Relaxed structures: Fm-3m CdF2(110) on I41/a BaAu2O4(112)

3 cells of CdF2(110) on 1 of BaAu2O4(112), with [1-1-2] along [11-1]; the film is strained by +4.2% and −2.5% in the plane and −0.4% along its normal. The learned potential PET-MAD placed the film on the substrate, for up to three pairs of terminations. DFT then relaxed up to 6 Å on each side of the interface, with the rest of the substrate held and the rest of the film rigid, and the same atoms of each slab alone.

The interface (24 Au, 12 Ba, 30 Cd, 60 F and 48 O atoms), relaxed in r2SCAN+rVV10:
174
Lattice="6.8618 0 0 0 9.0873 0 0 0 53.76" pbc="T T F"
O 0.055 6.757 7.385
Au 1.648 5.747 7.962
O 1.965 8.831 8.127
O 6.171 2.382 8.183
Au 0.179 8.186 8.789
O 5.023 2.078 8.905
Ba 1.943 2.261 8.906
Ba 5.506 4.827 8.939
Au 3.586 8.091 9.01
O 2.947 4.792 9.176
O 5.401 7.433 9.645
O 0.325 0.555 10.181
Au 5.377 1.225 10.713
O 0.759 3.973 10.681
Au 1.961 5.579 10.793
O 3.03 7.257 10.853
O 3.497 1.804 11.198
O 5.119 4.174 11.681
O 0.967 6.395 12.329
Ba 1.711 0.013 12.404
Au 3.401 3.416 12.394
Au 6.822 3.396 12.416
Ba 5.158 6.835 12.413
O 5.811 0.387 12.512
O 1.691 2.657 13.153
O 3.298 5.09 13.521
Au 4.909 1.136 14.128
Au 1.478 5.68 14.128
O 3.808 8.541 14.099
O 6.009 2.818 14.157
O 6.519 6.269 14.735
O 1.265 8.702 15.103
O 3.976 1.886 15.739
Ba 1.267 2.272 15.831
Ba 4.697 4.544 15.831
Au 2.982 7.951 15.831
Au 6.413 7.951 15.831
O 1.988 4.929 15.922
O 4.699 7.201 16.558
O 6.306 0.546 16.926
Au 4.486 1.136 17.533
O 6.817 3.997 17.504
Au 1.056 5.68 17.533
O 2.156 7.362 17.562
O 2.666 1.726 18.14
O 4.273 4.158 18.508
O 0.123 6.43 19.144
Ba 0.844 0 19.235
Au 2.56 3.408 19.235
Au 5.991 3.408 19.235
Ba 4.275 6.816 19.235
O 4.997 0.386 19.327
O 0.846 2.657 19.963
O 2.453 5.09 20.331
Au 4.064 1.136 20.938
Au 0.633 5.68 20.938
O 2.964 8.541 20.909
O 5.165 2.818 20.967
O 5.675 6.269 21.545
O 0.42 8.702 21.913
O 3.115 1.904 22.526
Ba 0.421 2.293 22.619
Ba 3.851 4.565 22.628
Au 2.136 7.947 22.632
Au 5.557 7.955 22.623
O 1.163 4.941 22.738
O 3.849 7.206 23.353
O 5.399 0.578 23.671
Au 3.572 1.136 24.297
O 6.051 4.01 24.372
Au 0.205 5.727 24.371
O 1.339 7.367 24.37
O 1.774 1.776 24.915
O 3.566 4.038 25.294
O 6.063 6.482 25.873
Ba 6.76 9.016 25.928
O 4.111 0.353 26.077
Au 5.29 3.421 26.073
Ba 3.478 6.702 26.093
Au 1.922 3.371 26.178
O 0.133 2.72 26.893
O 1.942 8.503 27.42
O 2.163 4.846 27.463
Au 3.087 0.945 27.605
F 4.398 2.554 27.816
F 6.282 0.103 28.789
Cd 6.498 2.272 28.996
F 3.732 7.141 29.118
F 1.94 1.614 29.168
Cd 3.367 4.874 29.224
Cd 1.191 7.797 29.284
F 5.539 4.236 29.387
F 1.378 5.76 29.952
F 4.549 1.155 31.041
F 0.161 2.632 31.125
F 2.702 3.864 31.084
F 6.674 7.415 31.078
Cd 4.485 7.978 31.055
F 2.243 8.632 31.114
Cd 6.633 4.97 31.182
F 4.517 5.748 31.287
Cd 2.345 1.758 31.377
Cd 5.644 1.801 33.006
F 5.63 4.066 33.032
Cd 3.341 4.874 33.035
F 1.047 5.551 32.97
Cd 1.025 7.844 33.037
F 1.02 1.032 33.062
F 3.256 7.17 33.065
F 5.585 8.629 33.053
F 3.413 2.541 33.179
F 4.457 1.059 34.931
Cd 2.174 1.804 34.933
F 6.754 2.546 34.932
F 2.169 4.088 34.931
Cd 6.749 4.833 34.933
F 4.467 5.575 34.932
F 6.744 7.117 34.931
Cd 4.462 7.862 34.933
F 2.18 8.604 34.932
F 1.026 1.059 36.824
Cd 5.605 1.804 36.826
F 3.324 2.546 36.825
F 5.6 4.088 36.824
Cd 3.318 4.833 36.826
F 1.036 5.575 36.825
F 3.313 7.117 36.824
Cd 1.031 7.862 36.826
F 5.611 8.604 36.825
F 4.457 1.059 38.717
Cd 2.174 1.804 38.719
F 6.754 2.546 38.718
F 2.169 4.088 38.717
Cd 6.749 4.833 38.719
F 4.467 5.575 38.718
F 6.744 7.117 38.717
Cd 4.462 7.862 38.719
F 2.18 8.604 38.718
F 1.026 1.059 40.61
Cd 5.605 1.804 40.612
F 3.324 2.546 40.611
F 5.6 4.088 40.61
Cd 3.318 4.833 40.612
F 1.036 5.575 40.611
F 3.313 7.117 40.61
Cd 1.031 7.862 40.612
F 5.611 8.604 40.611
F 4.462 1.058 42.5
Cd 2.173 1.805 42.467
F 6.749 2.552 42.499
F 2.175 4.087 42.5
Cd 6.748 4.834 42.467
F 4.462 5.581 42.499
F 6.75 7.116 42.5
Cd 4.461 7.864 42.467
F 2.174 8.61 42.499
F 0.992 1.06 44.34
F 3.361 2.553 44.338
F 5.567 4.089 44.34
F 1.074 5.582 44.338
F 3.279 7.118 44.34
F 5.648 8.611 44.338
Cd 5.609 1.806 44.479
Cd 3.322 4.835 44.479
Cd 1.034 7.864 44.479
Cd 2.181 1.804 46.107
Cd 6.755 4.833 46.107
Cd 4.468 7.862 46.107
F 4.409 0.995 46.303
F 6.812 2.615 46.309
F 2.122 4.024 46.303
F 4.524 5.645 46.309
F 6.696 7.054 46.303
F 2.237 8.674 46.309

The strained slab of Fm-3m CdF2(110) alone (30 Cd and 60 F atoms), relaxed in r2SCAN+rVV10:
90
Lattice="6.8618 0 0 0 9.0873 0 0 0 30.24" pbc="T T F"
F 0.956 1.003 6.601
F 3.368 2.622 6.6
F 5.532 4.031 6.6
F 1.082 5.65 6.603
F 3.243 7.061 6.602
F 5.655 8.679 6.6
Cd 5.593 1.812 6.791
Cd 3.307 4.841 6.791
Cd 1.018 7.87 6.791
Cd 2.163 1.812 8.43
Cd 6.737 4.841 8.431
Cd 4.45 7.871 8.431
F 4.413 1.064 8.55
F 6.773 2.56 8.55
F 2.125 4.094 8.549
F 6.7 7.121 8.55
F 2.199 8.618 8.549
F 4.486 5.59 8.551
F 1.019 1.069 10.387
Cd 5.593 1.813 10.426
F 3.308 2.559 10.388
F 5.592 4.097 10.388
Cd 3.306 4.842 10.426
F 1.02 5.587 10.388
F 3.307 7.127 10.388
Cd 1.019 7.871 10.426
F 5.596 8.616 10.389
F 4.443 1.07 12.279
Cd 2.161 1.815 12.28
F 6.741 2.557 12.28
F 2.156 4.099 12.279
Cd 6.736 4.844 12.28
F 4.454 5.586 12.28
F 6.731 7.128 12.279
Cd 4.448 7.873 12.28
F 2.167 8.615 12.28
F 1.012 1.07 14.172
Cd 5.592 1.815 14.173
F 3.31 2.557 14.173
F 5.587 4.099 14.172
Cd 3.305 4.844 14.173
F 1.023 5.586 14.173
F 3.3 7.128 14.172
Cd 1.018 7.873 14.173
F 5.598 8.615 14.173
F 4.443 1.07 16.065
Cd 2.161 1.815 16.066
F 6.741 2.557 16.066
F 2.156 4.099 16.065
Cd 6.736 4.844 16.066
F 4.454 5.586 16.066
F 6.731 7.128 16.065
Cd 4.448 7.873 16.066
F 2.167 8.615 16.066
F 1.012 1.07 17.958
Cd 5.592 1.815 17.959
F 3.31 2.557 17.959
F 5.587 4.099 17.958
Cd 3.305 4.844 17.959
F 1.023 5.586 17.959
F 3.3 7.128 17.958
Cd 1.018 7.873 17.959
F 5.598 8.615 17.959
F 4.449 1.069 19.848
Cd 2.16 1.816 19.814
F 6.736 2.563 19.847
F 2.162 4.098 19.848
Cd 6.735 4.845 19.814
F 4.448 5.592 19.847
F 6.737 7.127 19.848
Cd 4.447 7.874 19.814
F 2.161 8.621 19.847
F 0.979 1.07 21.687
F 3.348 2.564 21.686
F 5.553 4.099 21.687
F 1.061 5.593 21.686
F 3.266 7.129 21.687
F 5.635 8.622 21.686
Cd 5.596 1.817 21.826
Cd 3.309 4.846 21.826
Cd 1.021 7.875 21.826
Cd 2.168 1.815 23.454
Cd 6.742 4.844 23.454
Cd 4.455 7.873 23.454
F 4.396 1.006 23.65
F 6.799 2.626 23.656
F 2.108 4.035 23.65
F 4.511 5.655 23.656
F 6.683 7.064 23.65
F 2.224 8.684 23.656
